Relaxed structures from a DFT study of one In atom on free-standing pristine monolayer h-BN

They can include metastable forms and reference structures, such as a clean host or a free molecule. Learned potentials proposed many of the starting structures, and made any amorphous part.

A slab (B36InN36, net moment 1 μB), relaxed in r2SCAN+rVV10:
73
Lattice="14.9964 0 0 -7.4982 12.9873 0 0 0 14" pbc="T T F"
N 1.249 0.737 5.515
N 3.748 0.736 5.497
N 6.248 0.736 5.496
N 8.747 0.736 5.496
N 11.246 0.736 5.498
N 13.745 0.737 5.517
B -0.001 1.46 5.514
B 2.501 1.459 5.508
B 4.998 1.458 5.502
B 7.497 1.458 5.501
B 9.996 1.458 5.503
B 12.493 1.459 5.51
N -0.001 2.901 5.512
N 2.499 2.901 5.51
N 4.998 2.901 5.509
N 7.497 2.901 5.509
N 9.996 2.901 5.51
N 12.495 2.901 5.512
B -1.252 3.623 5.513
B 1.249 3.623 5.512
B 3.749 3.622 5.511
B 6.248 3.622 5.512
B 8.747 3.622 5.513
B 11.245 3.622 5.513
N -1.251 5.065 5.512
N 1.249 5.065 5.511
N 3.748 5.065 5.512
N 6.247 5.065 5.517
N 8.747 5.065 5.518
N 11.246 5.065 5.514
B -2.501 5.787 5.512
B -0.001 5.787 5.509
B 2.498 5.787 5.51
B 4.998 5.786 5.514
B 7.497 5.786 5.52
B 9.996 5.787 5.516
N -2.501 7.23 5.507
N -0.001 7.23 5.504
N 2.498 7.23 5.506
N 4.998 7.23 5.513
N 7.497 7.23 5.523
N 9.996 7.23 5.515
B 6.247 7.95 5.518
B 8.747 7.95 5.52
B -3.75 7.951 5.507
B -1.251 7.951 5.502
B 1.248 7.952 5.501
B 3.748 7.951 5.506
N -3.75 9.394 5.497
N -1.251 9.394 5.494
N 1.248 9.394 5.494
N 3.748 9.394 5.496
N 6.247 9.395 5.518
N 8.747 9.395 5.52
B -4.997 10.117 5.499
B -2.5 10.116 5.492
B -0.001 10.116 5.492
B 2.498 10.116 5.492
B 4.995 10.116 5.498
B 7.497 10.109 5.527
N -4.997 11.558 5.475
N -2.5 11.559 5.485
N -0.001 11.559 5.49
N 2.497 11.559 5.486
N 4.995 11.558 5.475
B -6.241 12.282 5.526
B -3.748 12.28 5.485
B -1.251 12.28 5.491
B 1.248 12.28 5.491
B 3.746 12.28 5.486
B 6.238 12.282 5.525
N 7.497 11.559 5.562
In 7.489 11.916 8.525

A slab (B36InN36, net moment 1 μB), relaxed in r2SCAN+rVV10:
73
Lattice="14.9964 0 0 -7.4982 12.9873 0 0 0 14" pbc="T T F"
N 1.24 0.716 5.514
N 3.739 0.717 5.51
N 6.238 0.717 5.509
N 8.737 0.717 5.507
N 11.236 0.716 5.511
B -0.004 1.441 5.525
B 2.491 1.438 5.515
B 4.989 1.438 5.511
B 7.488 1.439 5.508
B 9.985 1.44 5.505
B 12.481 1.445 5.525
N -0.01 2.881 5.519
N 2.489 2.881 5.52
N 4.989 2.881 5.514
N 7.488 2.881 5.506
N 9.987 2.881 5.495
N 12.486 2.884 5.476
B -1.262 3.605 5.499
B 1.241 3.604 5.518
B 3.74 3.603 5.517
B 6.239 3.603 5.51
B 8.738 3.603 5.5
B 11.236 3.604 5.485
N -1.26 5.046 5.498
N 1.24 5.046 5.514
N 3.739 5.046 5.516
N 6.238 5.046 5.508
N 8.738 5.046 5.495
N 11.237 5.046 5.486
B -2.51 5.768 5.493
B -0.01 5.768 5.508
B 2.49 5.767 5.515
B 4.989 5.767 5.512
B 7.488 5.767 5.5
B 9.987 5.768 5.491
N -2.509 7.21 5.495
N -0.01 7.21 5.508
N 2.489 7.21 5.513
N 4.989 7.21 5.51
N 7.488 7.21 5.496
N 9.988 7.21 5.491
B -3.759 7.932 5.493
B -1.26 7.932 5.503
B 1.24 7.931 5.511
B 3.739 7.931 5.512
B 6.239 7.931 5.503
B 8.738 7.931 5.492
N -3.759 9.375 5.494
N -1.26 9.375 5.504
N 1.24 9.375 5.511
N 3.739 9.374 5.512
N 6.239 9.374 5.498
N 8.738 9.374 5.485
B -5.009 10.096 5.491
B -2.51 10.096 5.501
B -0.01 10.096 5.509
B 2.489 10.095 5.512
B 4.989 10.094 5.51
B 7.489 10.094 5.485
N -5.009 11.539 5.494
N -2.51 11.539 5.504
N -0.01 11.539 5.509
N 2.489 11.539 5.511
N 4.988 11.539 5.517
N 7.49 11.537 5.473
B -6.258 12.258 5.496
B -3.759 12.26 5.504
B -1.26 12.261 5.508
B 1.239 12.261 5.51
B 3.737 12.26 5.513
B 6.242 12.252 5.525
N 13.736 0.716 5.561
In 13.439 0.537 8.527

A slab (B36InN36, net moment 1 μB), relaxed in r2SCAN+rVV10:
73
Lattice="14.9964 0 0 -7.4982 12.9873 0 0 0 14" pbc="T T F"
N 3.742 0.721 5.478
N 6.239 0.722 5.488
N 8.738 0.722 5.493
N 11.237 0.722 5.486
N 13.734 0.721 5.475
B -0.019 1.444 5.527
B 2.499 1.445 5.528
B 4.991 1.443 5.488
B 7.489 1.443 5.494
B 9.987 1.443 5.493
B 12.485 1.443 5.487
N -0.01 2.887 5.519
N 2.49 2.887 5.517
N 4.989 2.886 5.5
N 7.489 2.886 5.499
N 9.988 2.886 5.498
N 12.487 2.886 5.5
B -1.262 3.609 5.512
B 1.24 3.61 5.517
B 3.742 3.609 5.511
B 6.239 3.608 5.505
B 8.738 3.608 5.504
B 11.237 3.608 5.505
N -1.26 5.051 5.515
N 1.24 5.051 5.516
N 3.74 5.051 5.513
N 6.239 5.051 5.512
N 8.738 5.051 5.511
N 11.237 5.051 5.512
B -2.51 5.772 5.515
B -0.011 5.773 5.516
B 2.49 5.773 5.515
B 4.99 5.773 5.514
B 7.489 5.772 5.515
B 9.988 5.772 5.515
N -2.51 7.215 5.516
N -0.01 7.215 5.514
N 2.49 7.215 5.514
N 4.989 7.215 5.515
N 7.488 7.215 5.519
N 9.988 7.215 5.519
B -3.759 7.937 5.518
B -1.26 7.937 5.514
B 1.24 7.937 5.512
B 3.739 7.937 5.513
B 6.239 7.937 5.516
B 8.738 7.936 5.521
N -3.759 9.38 5.516
N -1.26 9.38 5.509
N 1.24 9.38 5.507
N 3.739 9.38 5.508
N 6.239 9.38 5.514
N 8.738 9.38 5.523
B -5.008 10.1 5.52
B -2.509 10.101 5.509
B -0.01 10.102 5.505
B 2.489 10.102 5.503
B 4.989 10.102 5.507
B 7.488 10.1 5.518
N -5.009 11.545 5.52
N -2.509 11.544 5.499
N -0.01 11.544 5.497
N 2.489 11.544 5.495
N 4.989 11.544 5.496
N 7.488 11.545 5.517
B -6.259 12.259 5.527
B -3.756 12.267 5.501
B -1.259 12.266 5.495
B 1.24 12.266 5.495
B 3.739 12.266 5.492
B 6.236 12.267 5.498
N 1.24 0.722 5.563
In 1.241 1.075 8.525

A slab (B36InN36, net moment 1 μB), relaxed in r2SCAN+rVV10:
73
Lattice="14.9964 0 0 -7.4982 12.9873 0 0 0 14" pbc="T T F"
N 3.741 0.717 5.512
N 6.24 0.718 5.509
N 8.739 0.718 5.508
N 11.238 0.718 5.504
N 13.737 0.718 5.505
B -0.015 1.446 5.524
B 2.497 1.442 5.525
B 4.992 1.439 5.515
B 7.49 1.439 5.511
B 9.988 1.44 5.506
B 12.486 1.441 5.501
N -0.009 2.885 5.479
N 2.491 2.882 5.523
N 4.99 2.882 5.522
N 7.49 2.882 5.515
N 9.989 2.882 5.506
N 12.488 2.882 5.495
B -1.26 3.605 5.488
B 1.239 3.606 5.504
B 3.742 3.605 5.522
B 6.241 3.604 5.52
B 8.74 3.604 5.512
B 11.239 3.604 5.502
N -1.259 5.047 5.491
N 1.241 5.047 5.504
N 3.741 5.046 5.52
N 6.24 5.046 5.521
N 8.739 5.047 5.512
N 11.239 5.047 5.5
B -2.508 5.769 5.497
B -0.009 5.769 5.499
B 2.491 5.769 5.514
B 4.991 5.768 5.521
B 7.49 5.768 5.517
B 9.989 5.768 5.506
N -2.508 7.211 5.498
N -0.008 7.211 5.502
N 2.491 7.211 5.513
N 4.99 7.211 5.52
N 7.49 7.211 5.517
N 9.989 7.211 5.503
B -3.758 7.932 5.498
B -1.259 7.933 5.499
B 1.241 7.933 5.508
B 3.74 7.932 5.517
B 6.24 7.932 5.519
B 8.74 7.932 5.51
N -3.757 9.375 5.49
N -1.258 9.376 5.498
N 1.241 9.376 5.507
N 3.741 9.376 5.515
N 6.24 9.375 5.518
N 8.739 9.375 5.505
B -5.006 10.095 5.489
B -2.508 10.097 5.495
B -0.009 10.097 5.504
B 2.491 10.097 5.51
B 4.99 10.096 5.516
B 7.49 10.094 5.516
N -5.005 11.538 5.473
N -2.508 11.54 5.495
N -0.009 11.54 5.504
N 2.491 11.54 5.508
N 4.99 11.54 5.511
N 7.489 11.54 5.523
B -6.253 12.253 5.524
B -3.757 12.259 5.495
B -1.258 12.261 5.504
B 1.241 12.262 5.507
B 3.74 12.262 5.508
B 6.238 12.261 5.512
N 1.241 0.717 5.559
In 0.963 0.544 8.527
